Relaxed structures: amorphous SiO2/HfO2 with an oxide layer of 75% Y and 25% Sn

Each slab has the added oxide between SiO2 below and HfO2 above. Learned potentials melted, quenched and relaxed it. DFT then relaxed only its middle, for up to 12 steps.

A slab (Hf24O109Si24Sn2Y6), relaxed in r2SCAN:
165
Lattice="10.5 0 0 0 10.5 0 0 0 29" pbc="T T F"
O 7.487 4.775 5.154
O 4.785 4.361 5.263
O 6.222 2.207 5.426
O 2.153 3.563 5.623
O 9.976 4.324 5.587
O 9.567 6.902 5.619
Si 6.265 3.812 5.712
O 1.538 8.068 5.839
O 0.274 1.742 5.912
Si 8.825 5.439 5.916
O 9.984 9.557 6.008
O 6.051 10.086 5.986
O 8.296 1.01 6.079
Si 3.409 4.463 6.146
Si 0.625 3.317 6.157
O 2.889 5.972 6.168
O 4.306 8.141 6.243
Si 6.728 1.001 6.41
Si 10.488 8.053 6.357
Si 9.77 0.587 6.5
Si 2.859 7.511 6.607
Si 5.507 8.925 6.989
O 6.395 3.799 7.332
O 8.242 5.737 7.403
O 6.797 7.999 7.427
O 0.604 3.731 7.711
O 3.838 4.085 7.68
O 6.477 1.127 8.037
O 0.049 7.833 8.008
O 9.853 0.628 8.107
Si 7.15 6.618 8.22
O 2.609 7.785 8.191
Si 5.287 4.387 8.342
O 4.895 9.647 8.307
O 5.663 5.964 8.408
Si 5.223 0.597 8.947
Si 1.277 8.199 9.028
O 3.909 1.408 9.268
Si 0.462 3.53 9.29
O 1.232 9.796 9.381
Si 0.064 0.435 9.525
O 9.431 3.971 9.646
O 7.764 6.956 9.646
O 0.803 1.934 9.771
O 5.338 3.616 9.79
O 1.644 4.272 10.048
O 6.102 0.829 10.387
O 1.353 7.4 10.446
O 9.486 0.116 10.636
Y 2.902 2.734 10.671
Si 5.958 2.461 10.82
O 7.485 2.838 11.125
Si 8.7 3.926 11.073
Si 7.567 6.824 11.247
O 5.927 6.878 11.522
O 8.138 5.337 11.616
Y 7.705 10.117 11.745
Si 1.94 7.681 11.927
O 3.53 8.077 11.855
O 8.234 8.06 11.947
O 4.899 2.426 12.016
O 9.8 3.263 12.043
Si 5.046 7.921 12.409
O 1.009 8.777 12.657
O 5.734 9.306 12.699
O 2.595 3.536 12.756
O 1.994 6.319 12.909
O 8.732 0.805 13.185
Si 9.636 2.104 13.162
O 0.656 1.593 13.486
Si 2.374 4.895 13.595
O 6.543 4.903 13.786
O 4.988 7.187 13.936
Y 4.302 2.469 14.159
Hf 0.256 10.004 14.171
O 3.933 4.877 14.285
O 9.225 3.044 14.526
Si 5.316 5.678 14.472
O 1.295 4.715 14.785
O 9.306 8.815 14.901
O 6.351 2.803 15.192
Sn 7.773 4.358 15.236
O 1.615 9.121 15.177
O 4.534 0.584 15.359
Hf 0.736 2.786 15.43
O 7.027 10.341 15.387
Y 5.027 8.898 15.516
Y 1.005 7.081 15.567
O 10.382 0.85 15.735
O 2.554 2.149 15.67
O 5.956 5.663 15.942
O 9.34 5.74 15.859
Si 8.047 9.139 15.912
O 2.935 6.878 16.337
O 6.921 8.055 16.315
Sn 6.396 1.363 16.508
Hf 3.091 0.769 17.12
O 0.224 2.795 17.312
O 8.737 9.694 17.268
O 7.935 4.332 17.436
O 4.095 9.512 17.372
O 7.981 1.679 17.644
O 4.843 1.67 17.674
Hf 9.917 0.812 17.779
O 4.559 4.494 17.814
O 1.171 5.112 17.808
O 0.153 7.565 17.772
O 1.272 10.419 17.82
Hf 9.666 5.788 17.882
Hf 6.322 5.708 18.006
Hf 3.064 5.935 18.057
O 5.005 7.035 18.502
O 8.028 6.7 18.613
O 2.638 2.166 18.682
Y 7.963 8.754 19.117
Hf 4.475 3.078 19.243
Hf 1.025 3.424 19.158
O 2.601 7.473 19.244
Hf 1.117 8.876 19.156
Hf 8.009 3.091 19.275
Hf 4.361 8.792 19.255
O 9.839 2.062 19.462
O 6.274 2.209 19.646
O 9.714 4.641 19.575
O 6.125 9.691 19.624
O 9.84 9.812 19.63
O 2.787 4.51 19.734
O 6.407 4.662 19.684
O 2.792 9.966 19.751
O 1.007 3.438 21.345
O 4.509 3.435 21.343
O 8.004 3.437 21.342
O 1.011 8.688 21.349
O 4.505 8.686 21.343
O 8.006 8.686 21.346
O 1.007 0.716 21.541
O 4.505 0.714 21.542
O 8.006 0.713 21.54
O 1.008 5.966 21.54
O 4.507 5.963 21.537
O 8.007 5.965 21.54
Hf 2.757 4.851 21.826
Hf 6.256 4.851 21.826
Hf 9.756 4.853 21.827
Hf 2.756 10.101 21.831
Hf 6.255 10.101 21.828
Hf 9.756 10.103 21.83
Hf 1.006 2.189 22.93
Hf 4.506 2.189 22.93
Hf 8.005 2.189 22.927
Hf 1.008 7.437 22.932
Hf 4.507 7.438 22.928
Hf 8.007 7.438 22.931
O 2.758 3.484 23.302
O 6.256 3.485 23.304
O 9.754 3.485 23.301
O 2.76 8.733 23.308
O 6.254 8.735 23.302
O 9.756 8.734 23.305
O 2.754 1.042 23.357
O 6.257 1.043 23.352
O 9.756 1.044 23.355
O 2.758 6.29 23.352
O 6.257 6.292 23.352
O 9.758 6.292 23.354

A slab (Hf24O109Si24Sn2Y6), relaxed in r2SCAN:
165
Lattice="10.5 0 0 0 10.5 0 0 0 29" pbc="T T F"
O 8.751 1.072 5.192
O 0.899 1.515 5.309
O 9.747 3.645 5.4
O 7.981 8.925 5.47
O 6.188 0.344 5.67
O 3.649 1.097 5.724
O 9.071 6.394 5.676
Si 9.928 2.061 5.78
Si 7.746 10.481 5.909
O 7.373 4.471 6.049
Si 8.949 4.845 6.181
Si 2.13 1.106 6.308
Si 8.864 7.868 6.351
O 10.311 8.581 6.43
Si 5.07 1.144 6.522
O 5.533 2.681 6.689
O 1.906 10.106 6.884
Si 6.373 3.944 7.199
O 9.815 1.931 7.409
O 2.064 2.247 7.441
O 8.029 0.079 7.515
O 5.334 5.141 7.54
Si 0.784 9.171 7.567
O 9.45 4.824 7.738
O 8.181 7.773 7.836
O 4.922 0.519 8.022
Si 9.256 0.728 8.348
O 1.421 7.861 8.253
O 7.304 3.575 8.493
O 10.433 10.126 8.579
O 3.167 4.187 8.689
Si 4.35 5.271 8.809
Si 2.384 2.801 8.904
O 3.718 6.763 8.888
Si 8.493 4.52 9.016
Si 7.955 7.428 9.393
Si 2.575 7.72 9.38
Si 4.657 1.172 9.505
O 7.794 5.861 9.523
O 3.091 1.561 9.626
O 1.072 3.229 9.694
O 3.434 9.04 9.742
O 8.685 1.126 9.828
O 5.529 2.479 9.793
O 5.115 4.992 10.208
O 6.638 7.949 10.225
O 9.234 3.982 10.313
O 9.24 7.931 10.266
O 1.865 7.194 10.743
O 4.92 0.232 10.794
Si 0.123 3.472 10.931
Si 5.261 3.568 11.008
Si 3.967 9.519 11.212
Si 9.055 1.074 11.431
O 10.296 2.069 11.646
O 9.624 10.102 11.739
O 3.952 3.125 11.789
Si 6.397 7.79 11.836
Si 9.305 8.549 11.754
O 6.562 3.685 11.976
O 2.529 9.445 12.008
O 0.622 4.484 12.092
O 5.005 8.608 12.136
Si 1.789 7.967 12.151
O 7.853 8.294 12.488
O 7.983 1.342 12.636
O 6.081 6.395 12.572
O 0.143 7.988 12.56
O 2.479 7.355 13.434
Sn 7.472 3.072 13.58
Si 0.452 4.025 13.658
O 4.283 0.374 13.757
Y 3.793 2.356 13.761
O 1.263 2.619 13.78
O 9.331 3.812 13.969
Si 5.745 5.716 14.016
O 4.564 4.592 14.097
O 7.127 4.967 14.479
Y 3.962 9.039 14.621
O 0.839 5.193 14.723
O 1.527 9.947 14.782
Y 0.8 7.886 14.938
O 6.53 2.13 15.078
O 5.23 6.811 15.104
Sn 1.009 1.242 15.312
Y 7.62 0.214 15.463
O 6.044 9.243 15.591
O 9.568 1.479 15.698
Y 8.941 5.319 15.7
Y 3.329 5.442 15.677
O 9.385 7.413 15.697
O 2.666 2.308 15.774
O 2.618 7.463 15.903
O 8.005 3.811 17.204
O 4.288 3.884 17.24
Hf 6.004 8.025 17.169
O 4.108 9.057 17.334
O 7.964 9.138 17.282
O 0.725 3.615 17.425
O 7.689 6.492 17.419
O 0.948 1.113 17.457
O 7.645 1.226 17.468
O 0.71 6.364 17.538
O 0.745 8.885 17.45
O 4.397 1.318 17.573
Hf 6.024 2.544 17.631
O 4.299 6.514 17.554
Hf 2.623 2.511 17.805
Hf 9.55 2.467 17.75
Hf 9.498 7.787 17.804
Hf 2.521 7.779 17.908
O 6.045 9.178 18.927
Hf 0.755 5.023 19.019
Hf 4.379 5.165 19.029
Hf 7.75 5.168 19.007
Hf 0.79 10.297 19.021
Hf 7.753 10.336 19.015
Hf 4.312 10.358 18.98
O 6.09 3.894 19.075
O 9.487 3.944 19.238
O 2.582 4.013 19.165
O 9.512 9.224 19.295
O 2.535 9.256 19.315
O 6.075 1.231 19.445
O 9.547 1.236 19.369
O 9.456 6.488 19.441
O 2.552 1.249 19.452
O 6.057 6.387 19.52
O 2.541 6.477 19.488
O 0.785 0.074 21.128
O 4.287 0.07 21.126
O 7.791 0.068 21.127
O 0.793 5.325 21.133
O 4.285 5.318 21.131
O 7.786 5.319 21.128
O 0.788 2.603 21.319
O 4.288 2.595 21.323
O 7.79 2.595 21.322
O 4.288 7.844 21.325
O 7.79 7.845 21.323
O 0.79 7.851 21.322
Hf 2.536 1.484 21.609
Hf 6.038 1.482 21.61
Hf 9.54 1.483 21.612
Hf 2.538 6.732 21.617
Hf 6.038 6.731 21.614
Hf 9.54 6.734 21.613
Hf 0.789 4.068 22.714
Hf 4.287 4.067 22.714
Hf 7.789 4.066 22.712
Hf 0.789 9.321 22.712
Hf 4.289 9.318 22.711
Hf 7.79 9.318 22.712
O 2.537 0.113 23.081
O 6.038 0.111 23.083
O 9.537 0.111 23.087
O 2.536 2.919 23.138
O 6.039 2.919 23.137
O 9.54 2.919 23.14
O 2.539 5.362 23.093
O 6.037 5.36 23.086
O 9.536 5.361 23.084
O 2.539 8.172 23.141
O 6.039 8.17 23.137
O 9.54 8.169 23.14

A slab (Hf24O109Si24Sn2Y6), relaxed in r2SCAN:
165
Lattice="10.5 0 0 0 10.5 0 0 0 30" pbc="T T F"
O 8.5 3.417 5.211
O 6.526 1.433 5.73
Si 7.221 2.867 6.131
O 3.839 0.305 6.299
O 5.876 3.805 6.344
Si 9.366 3.855 6.601
Si 5.399 0.698 6.696
O 0.466 3.497 6.821
O 9.153 5.465 6.753
O 6.089 9.77 6.964
O 1.533 9.385 7.151
Si 2.679 0.043 7.447
O 3.312 3.668 7.444
O 8.234 2.994 7.483
O 7.688 7.738 7.541
O 1.906 1.447 7.679
Si 1.785 3.06 7.746
Si 4.943 3.433 7.654
O 5.182 1.82 7.886
Si 8.811 6.591 7.874
O 10.291 7.312 8.066
Si 6.584 8.789 8.131
Si 1.046 8.331 8.329
O 5.672 4.279 8.834
O 2.461 7.602 8.773
O 5.242 8.067 8.754
O 3.459 9.999 8.793
O 8.081 5.749 9.072
O 1.367 3.552 9.242
O 7.314 9.8 9.18
Si 3.756 8.474 9.325
O 0.505 9.265 9.543
Si 6.817 4.99 9.809
Si 0.993 3.053 10.736
O 8.864 8.348 10.703
Si 7.884 9.653 10.674
O 5.97 5.992 10.787
O 8.756 0.498 10.93
O 7.588 4.051 10.899
Si 10.453 8.546 10.868
O 3.758 8.615 10.918
O 0.718 1.474 10.95
O 0.589 7.125 11.223
O 10.121 3.699 11.277
O 2.291 3.462 11.582
Si 10.114 0.665 11.789
O 6.855 9.345 11.85
Si 8.762 4.178 12.014
O 0.238 9.66 12.019
Si 5.481 5.968 12.334
O 4.195 4.969 12.539
Si 3.922 8.636 12.548
O 9.284 5.654 12.567
Si 0.264 6.455 12.676
Si 2.695 4.429 12.789
O 4.887 7.366 12.818
O 1.527 5.528 12.985
O 4.808 9.864 13.202
O 9.76 1.043 13.305
O 8.273 3.363 13.311
O 2.542 8.486 13.283
Si 6.41 9.669 13.396
O 6.564 5.622 13.481
O 7.258 0.49 13.82
O 10.357 7.523 13.794
O 1.812 1.064 14.057
O 2.771 3.675 14.185
Y 1.05 9.572 14.283
Si 8.71 0.664 14.519
O 6.834 8.531 14.48
Y 8.329 6.775 14.555
Si 2.424 2.253 14.912
Si 8.06 3.354 14.946
O 9.337 9.897 15.296
Y 5.159 5.481 15.37
O 3.842 1.8 15.494
O 8.708 1.952 15.488
O 6.537 3.371 15.471
O 9.038 4.543 15.517
O 1.337 2.675 16.099
O 4.346 7.478 16.109
O 6.849 6.53 16.294
O 6.045 0.122 16.443
O 9.404 7.074 16.462
O 1.226 9.257 16.495
Hf 5.994 8.624 16.632
Hf 5.312 1.945 16.743
O 4.474 4.165 16.85
O 1.468 5.662 16.814
Hf 0.175 4.311 16.87
Hf 9.825 8.961 17.214
Y 2.504 7.509 17.388
Y 1.521 1.217 17.827
O 3.746 0.95 17.929
O 7.756 8.478 17.925
Sn 8.121 6.42 17.959
O 10.085 0.081 18.434
O 0.21 2.925 18.391
O 9.403 4.964 18.503
O 5.234 8.755 18.451
O 5.924 2.762 18.621
Hf 4.487 4.551 18.741
O 10.497 7.874 18.736
O 6.456 5.492 18.775
O 2.947 3.333 18.996
O 3.45 6.256 18.972
O 2.773 8.943 19.223
Sn 4.335 10.328 19.429
O 6.408 0.322 19.762
O 1.339 1.223 20.15
Hf 9.865 3.573 20.09
O 8.22 6.881 20.214
Y 6.713 8.694 20.178
O 8.749 1.872 20.323
Hf 10.006 0.257 20.401
Hf 6.408 2.157 20.44
Hf 3.262 7.538 20.594
O 4.409 1.496 20.724
Hf 2.658 2.532 20.705
Hf 10.31 7.602 20.679
Hf 6.664 5.61 20.766
O 5.173 4.064 20.879
O 1.451 6.657 20.91
O 5.177 6.835 20.872
O 1.105 3.871 21.099
O 8.145 4.207 21.105
O 4.619 9.247 21.123
O 0.841 9.317 21.116
O 8.618 9.423 21.05
O 3.021 8.008 22.743
O 6.52 8.011 22.747
O 3.019 2.756 22.752
O 6.516 2.76 22.755
O 10.022 2.763 22.75
O 10.02 8.013 22.751
O 3.022 0.034 22.945
O 6.522 0.039 22.94
O 10.022 0.039 22.938
O 3.02 5.282 22.939
O 6.521 5.286 22.942
O 10.019 5.29 22.948
Hf 1.267 4.171 23.234
Hf 4.77 4.167 23.233
Hf 8.271 4.173 23.236
Hf 1.27 9.421 23.229
Hf 4.772 9.421 23.23
Hf 8.272 9.422 23.23
Hf 3.021 1.505 24.336
Hf 6.521 1.504 24.335
Hf 10.022 1.506 24.332
Hf 3.021 6.755 24.327
Hf 6.521 6.758 24.331
Hf 10.021 6.76 24.336
O 1.267 2.798 24.708
O 4.766 2.8 24.712
O 8.273 2.798 24.706
O 4.77 8.05 24.701
O 1.273 8.05 24.702
O 8.27 8.052 24.704
O 1.269 0.356 24.758
O 4.774 0.358 24.757
O 8.272 0.357 24.758
O 1.273 5.609 24.759
O 4.771 5.609 24.753
O 8.268 5.61 24.764

A slab (Hf24O109Si24Sn2Y6), relaxed in r2SCAN:
165
Lattice="10.5 0 0 0 10.5 0 0 0 29" pbc="T T F"
O 8.848 3.365 5.249
O 1.021 2.878 5.27
O 9.662 0.844 5.4
O 3.728 3.622 5.435
O 8.934 8.699 5.397
O 1.872 5.429 5.456
O 8.555 5.945 5.479
O 5.6 1.878 5.738
O 6.349 4.383 5.731
Si 10.038 2.383 5.789
Si 2.183 3.877 5.865
Si 7.954 4.515 5.996
O 3.03 7.819 6.084
Si 8.817 10.15 6.132
Si 5.149 3.364 6.183
Si 9.135 7.288 6.198
O 7.244 10.468 6.248
O 4.617 9.996 6.252
Si 1.817 6.752 6.412
O 0.26 7.228 6.376
Si 5.798 0.552 6.628
Si 4.233 8.568 6.918
O 5.679 7.827 7.114
O 10.024 2.492 7.417
O 2.139 3.711 7.486
O 8.171 4.303 7.611
O 8.223 7.359 7.557
O 9.385 9.998 7.633
O 4.959 3.397 7.811
O 2.187 6.271 7.923
O 5.723 0.973 8.21
Si 6.803 7.678 8.283
Si 9.48 3.697 8.359
O 3.749 8.803 8.432
O 1.15 9.013 8.43
O 0.044 4.913 8.462
Si 1.66 4.864 8.518
Si 10.202 9.527 8.914
Si 5.274 2.324 9.013
O 6.879 9.063 9.172
O 6.316 6.511 9.279
Si 2.461 8.777 9.371
O 10.285 0.486 9.715
O 9.009 3.219 9.842
O 6.407 2.994 9.93
O 2.363 4.829 9.974
O 4.087 1.848 10.057
O 9.63 8.761 10.243
O 2.675 10.101 10.239
O 2.366 7.492 10.358
Si 6.76 9.574 10.721
Si 7.7 3.434 10.808
Si 3.839 0.479 10.934
Si 2.692 6.048 11.01
O 5.296 10.239 11.024
Si 9.581 10.288 10.997
O 7.987 0.072 11.164
Sn 6.426 6.457 11.23
O 7.663 4.989 11.267
O 4.343 6.12 11.499
O 6.992 8.288 11.684
O 7.692 2.598 12.181
O 0.074 10.487 12.235
O 3.063 0.606 12.387
O 2.134 5.719 12.44
Si 1.441 0.738 12.848
O 1.191 2.293 12.836
Si 4.337 6.375 13.232
O 5.989 6.552 13.265
O 3.695 7.818 13.582
Si 7.154 2.457 13.732
Y 2.088 3.92 13.835
O 5.765 1.659 13.862
O 0.402 7.866 13.936
O 0.249 4.961 14.145
O 4.039 5.091 14.137
O 1.386 10.446 14.288
O 7.102 3.951 14.445
O 8.453 1.853 14.541
Sn 2.179 8.504 14.644
Si 0.262 6.46 14.761
Y 7.507 7.508 14.785
Y 9.188 3.952 15.36
O 9.264 6.398 15.388
Y 9.804 0.503 15.497
Y 4.443 1.057 15.503
O 3.087 2.75 15.533
O 1.702 6.582 15.618
O 0.318 2.478 15.687
O 7.92 9.454 15.739
Y 5.316 4.399 15.852
O 3.151 9.585 15.95
O 6.521 6.339 16.18
O 5.861 2.329 16.538
Hf 1.692 2.482 17.112
O 0.771 0.493 17.29
O 0.963 4.424 17.408
O 8.698 0.937 17.54
O 8.726 4.045 17.517
O 3.679 4.799 17.48
O 0.91 8.017 17.605
O 3.277 1.02 17.656
O 3.379 7.777 17.739
Hf 2.065 6.138 17.799
O 8.678 7.784 17.773
Hf 7.593 9.591 17.753
O 6.307 4.414 17.918
Hf 2.231 9.583 17.911
Hf 7.195 2.503 18.075
Hf 7.215 6.289 18.14
O 6.199 8.194 18.216
O 6.17 0.431 18.303
O 0.643 2.515 19.003
Hf 10.028 4.287 19.079
Hf 10.051 0.828 19.17
Hf 4.668 4.391 19.235
Hf 10.1 7.879 19.184
Hf 4.521 1.109 19.269
O 0.621 6.085 19.276
Hf 4.578 7.735 19.284
O 5.848 2.643 19.549
O 0.765 9.675 19.491
O 8.624 5.983 19.63
O 5.803 6.134 19.578
O 3.601 9.657 19.589
O 8.645 9.661 19.579
O 8.65 2.567 19.676
O 3.355 2.757 19.684
O 3.269 6.089 19.683
O 4.526 0.881 21.341
O 9.773 0.878 21.321
O 4.523 4.38 21.34
O 9.773 4.373 21.325
O 4.526 7.875 21.339
O 9.773 7.879 21.323
O 1.997 0.877 21.528
O 7.244 0.875 21.525
O 1.999 4.374 21.531
O 7.244 4.376 21.518
O 2 7.879 21.53
O 7.245 7.874 21.515
Hf 3.115 2.625 21.826
Hf 8.362 2.626 21.803
Hf 3.116 6.127 21.823
Hf 8.364 6.125 21.803
Hf 3.114 9.628 21.823
Hf 8.362 9.625 21.802
Hf 0.521 0.875 22.911
Hf 5.78 0.874 22.922
Hf 0.525 4.373 22.913
Hf 5.781 4.375 22.92
Hf 0.525 7.876 22.911
Hf 5.782 7.873 22.918
O 1.673 2.623 23.347
O 4.486 2.629 23.3
O 6.929 2.626 23.336
O 9.73 2.625 23.278
O 1.671 6.125 23.34
O 4.485 6.127 23.299
O 6.929 6.125 23.334
O 9.732 6.126 23.277
O 1.67 9.626 23.344
O 4.485 9.628 23.294
O 6.928 9.62 23.336
O 9.729 9.631 23.276

A slab (Hf24O109Si24Sn2Y6), relaxed in r2SCAN:
165
Lattice="10.5 0 0 0 10.5 0 0 0 29" pbc="T T F"
O 0.058 4.29 5.021
O 0.013 8.662 5.013
O 9.067 2.102 5.129
O 8.322 10.027 5.091
O 1.52 6.485 5.263
O 8.272 7.332 5.286
O 6.614 1.457 5.41
O 2.605 4.09 5.386
O 2.578 8.879 5.352
O 8.034 4.657 5.483
Si 9.26 3.594 5.69
Si 1.286 8.006 5.741
Si 9.034 8.709 5.662
Si 8.101 0.973 5.765
Si 1.323 4.971 5.76
O 4.821 10.1 5.776
O 4.25 2.17 5.87
O 4.728 7.453 5.907
O 4.949 4.838 6.208
Si 3.943 8.838 6.203
Si 5.319 1.043 6.266
Si 3.852 3.66 6.298
Si 8.076 6.075 6.29
Si 5.199 6.271 6.913
O 6.773 6.34 7.174
O 9.481 3.463 7.307
O 9.126 8.83 7.287
O 8.233 0.871 7.388
O 1.112 4.947 7.388
O 9.29 6.03 7.371
O 1.049 8.034 7.354
O 3.565 8.89 7.782
O 5.707 0.946 7.856
O 3.523 3.583 7.858
Si 10.117 4.784 8.011
Si 10.39 8.672 8.289
O 4.507 6.543 8.36
Si 7.152 0.854 8.607
O 1.491 1.993 8.635
O 0.325 10.189 8.611
Si 2.32 3.35 8.887
Si 3.129 8.965 9.329
O 7.456 9.904 9.31
Si 1.232 0.629 9.504
O 6.794 7.341 9.49
O 10.363 4.893 9.557
O 9.533 8.044 9.554
O 7.412 1.973 9.743
O 1.943 7.954 9.725
O 2.686 10.487 9.746
Si 5.208 7.169 9.791
Si 7.919 8.448 9.924
O 4.559 8.656 10.014
O 2.407 4.028 10.305
Y 1.244 6.181 10.747
O 0.477 1.089 10.828
O 4.778 6.49 11.212
Si 7.271 1.743 11.347
O 7.869 8.444 11.5
O 6.089 0.653 11.573
O 8.642 1.167 12.087
O 6.846 3.107 12.05
Si 10.304 0.84 12.292
O 0.663 4.921 12.54
O 2.296 7.226 12.481
O 4.039 9.678 12.501
Si 4.9 0.525 12.746
Y 2.251 3.237 12.702
O 3.914 1.795 12.843
Sn 4.185 7.74 12.807
O 10.199 9.83 12.794
O 8.515 4.9 12.863
O 0.695 1.848 13.2
Y 7.859 9.528 13.195
Si 7.296 3.949 13.351
Si 9.927 5.396 13.482
O 5.975 4.855 13.712
O 9.892 6.997 13.703
O 6.011 7.52 13.767
O 5.936 0.227 14.006
Y 1.176 8.397 14.049
O 7.741 3.066 14.617
Si 6.124 6.164 14.653
O 3.432 8.039 14.816
O 2.041 3.655 14.88
O 10.015 4.763 15.021
O 8.674 9.109 15.144
O 1.058 10.296 15.147
Sn 1.609 1.682 15.527
O 7.444 5.958 15.586
O 10.058 1.889 15.693
O 0.989 6.949 15.841
O 5.054 6.119 15.893
Y 5.672 0.706 16.106
Y 9.254 7.11 16.108
O 3.542 1.642 16.206
Hf 8.921 3.422 16.255
Hf 9.51 10.459 16.341
Hf 1.324 5.049 16.361
Hf 3.838 7.726 16.775
O 7.775 0.843 17.006
O 7.201 3.603 17.248
O 5.008 9.44 17.184
O 1.584 2.964 17.367
O 9.783 8.768 17.44
O 0.675 0.333 17.531
O 10.111 4.998 17.498
Hf 6.338 5.463 17.493
O 2.759 5.879 17.502
Hf 3.594 2.74 18.037
O 5.295 1.654 18.089
O 7.943 6.458 18.148
O 2.735 8.834 18.072
O 9.386 2.465 18.295
O 4.862 4.271 18.325
O 5.048 6.873 18.378
Hf 0.846 8.909 18.673
Hf 0.656 1.754 18.85
Hf 7.415 1.989 18.862
Hf 4.455 10.271 19.056
O 2.928 1.227 19.175
Hf 3.724 5.693 19.4
Hf 9.352 5.819 19.397
O 0.089 7.263 19.531
O 6.333 0.264 19.648
O 2.575 3.929 19.714
O 7.314 3.93 19.776
O 0.696 10.404 19.91
O 2.61 7.03 20.201
O 8.351 1.526 20.697
O 0.485 2.056 20.916
O 3.568 9.802 20.872
O 0.125 5.063 20.997
O 8.462 6.271 21.171
O 8.634 9.102 21.227
O 5.045 5.485 21.287
O 5.949 8.859 21.369
Hf 1.552 3.654 21.533
Hf 6.979 0.205 21.636
Hf 1.838 0.309 21.568
Hf 6.537 3.967 21.554
O 5.842 2.045 21.709
Hf 1.444 6.916 21.79
O 0.986 8.884 21.905
O 2.865 2.205 22.06
Hf 7.116 7.388 22.316
Hf 9.536 1.89 22.479
O 2.481 5.111 22.539
O 8.17 3.385 22.6
Hf 9.325 5.198 22.696
Hf 4.324 9.025 22.771
Hf 9.709 9.168 22.937
O 7.047 5.461 23.002
O 3.028 7.438 22.997
O 8.359 0.346 23.144
O 0.357 0.44 23.089
Hf 4.451 1.795 23.142
O 0.132 3.578 23.121
Hf 4.335 5.698 23.102
O 10.408 6.858 23.182
O 3.129 0.087 23.301
O 5.643 0.106 23.262
O 5.413 7.411 23.535
O 4.782 3.745 23.616
O 8.175 8.146 23.709

A slab (Hf24O109Si24Sn2Y6), relaxed in r2SCAN:
165
Lattice="10.5 0 0 0 10.5 0 0 0 29" pbc="T T F"
O 4.976 3.59 5.227
O 7.311 4.863 5.279
O 5.118 6.359 5.288
O 6.064 8.851 5.34
O 5.819 0.955 5.429
O 8.697 2.614 5.533
O 8.28 0.032 5.56
O 0.345 1.408 5.606
O 3.318 1.573 5.706
Si 5.746 4.946 5.744
O 3.46 8.271 5.943
Si 4.845 2.131 5.979
O 9.864 5.05 6.037
Si 5.002 7.804 6.017
Si 6.719 10.214 5.964
Si 9.296 1.217 6.109
Si 8.514 4.124 6.091
Si 1.825 1.175 6.284
O 1.703 10.051 6.289
O 1.164 7.209 6.495
Si 2.095 8.552 6.769
Si 0.31 5.913 7.069
O 5.679 4.941 7.376
O 5.481 2.404 7.489
O 1.847 2.175 7.572
O 7.958 3.794 7.588
O 5.318 7.782 7.617
O 6.62 9.999 7.602
O 9.252 0.925 7.739
O 1.253 4.799 7.801
Si 6.4 3.652 8.06
O 9.771 6.56 8.094
O 2.117 8.838 8.368
Si 1.799 3.466 8.55
Si 5.643 9.071 8.551
O 8.858 8.914 8.768
O 4.357 10.012 8.868
Si 8.973 0.024 9.066
O 3.198 3.907 9.293
O 7.504 6.63 9.342
Si 8.991 7.334 9.261
Si 2.916 9.637 9.518
O 6.418 3.641 9.63
O 0.825 2.804 9.714
O 10.281 0.296 9.977
O 7.712 0.573 9.953
O 6.306 8.759 9.978
O 2.304 0.519 10.086
O 4.917 6.702 10.251
Si 0.933 1.338 10.432
Si 6.446 7.21 10.437
O 9.61 7.018 10.748
O 3.003 8.545 10.715
Si 3.351 4.29 10.894
O 2.718 5.803 11.086
Si 3.634 7.13 11.141
Si 6.296 3.602 11.207
Si 7.282 0.783 11.507
O 6.144 2.036 11.647
O 4.902 4.38 11.58
O 2.653 3.158 11.717
O 6.957 6.858 11.923
O 0.702 1.488 12.049
O 7.55 4.223 11.961
Sn 8.762 5.821 12.139
O 8.566 1.413 12.269
O 6.522 10.197 12.365
O 4.149 7.415 12.673
Si 9.936 1.083 13.037
O 10.147 4.754 13.076
O 10.022 10.038 13.448
Y 5.106 0.852 13.554
Y 1.704 3.224 13.591
O 1.762 8.004 13.719
Y 5.443 5.688 13.936
Si 3.37 8.17 13.935
O 3.167 4.872 14.107
O 8.011 5.874 14.078
O 3.767 9.693 14.147
O 10.135 2.126 14.257
O 3.226 1.873 14.351
Hf 0.331 8.891 14.821
Y 9.113 3.966 14.893
O 6.244 4.098 15.024
O 3.858 7.191 15.162
O 9.223 7.816 15.285
Sn 2.238 5.89 15.495
Si 8.077 6.725 15.475
O 5.577 0.658 15.613
O 6.556 7.264 15.647
O 0.733 4.396 15.696
O 1.12 10.44 15.83
Y 3.296 0.674 16.019
O 1.292 7.525 16.205
O 8.312 5.553 16.625
Y 6.096 4.002 17.143
O 7.383 2.181 17.284
O 2.642 5.138 17.283
O 9.963 2.475 17.436
O 4.506 9.359 17.409
O 4.629 2.244 17.452
Hf 5.892 7.791 17.505
O 9.838 9.35 17.536
O 7.13 9.448 17.459
Hf 0.425 0.648 17.631
Hf 6.093 0.688 17.559
O 5.089 5.934 17.595
O 2.014 1.965 17.755
Hf 0.881 4.021 17.866
O 0.046 5.898 17.995
Hf 0.729 7.852 18.093
O 1.772 9.789 18.42
O 7.497 7.395 18.772
O 7.542 4.201 18.936
Hf 8.54 2.397 19.01
Hf 3.629 5.721 19.006
Hf 8.756 5.781 18.978
Hf 8.447 9.359 19.036
Hf 3.518 2.473 19.11
O 2.378 7.391 19.086
Hf 3.511 9.201 19.146
O 7.398 0.643 19.308
O 2.239 4.069 19.384
O 4.482 0.572 19.484
O 9.957 0.639 19.464
O 4.784 4.028 19.512
O 10 3.978 19.533
O 4.835 7.635 19.505
O 9.867 7.714 19.604
O 3.549 2.332 21.195
O 8.8 2.328 21.194
O 3.551 5.825 21.19
O 8.798 5.83 21.19
O 3.548 9.341 21.187
O 8.797 9.34 21.186
O 0.824 2.33 21.393
O 6.074 2.327 21.384
O 0.821 5.827 21.387
O 6.072 5.823 21.391
O 0.822 9.332 21.384
O 6.071 9.327 21.387
Hf 4.955 0.578 21.676
Hf 10.205 0.58 21.678
Hf 4.956 4.074 21.681
Hf 10.208 4.077 21.682
Hf 4.961 7.575 21.677
Hf 10.209 7.58 21.674
Hf 2.292 2.329 22.781
Hf 7.539 2.325 22.776
Hf 2.294 5.827 22.773
Hf 7.544 5.824 22.775
Hf 2.293 9.332 22.771
Hf 7.544 9.329 22.773
O 3.582 0.58 23.149
O 8.831 4.079 23.15
O 3.585 7.581 23.143
O 8.836 7.581 23.143
O 1.14 0.577 23.205
O 6.388 0.578 23.202
O 8.831 0.577 23.151
O 1.143 4.081 23.208
O 3.584 4.079 23.153
O 6.391 4.073 23.206
O 1.146 7.58 23.196
O 6.397 7.575 23.202
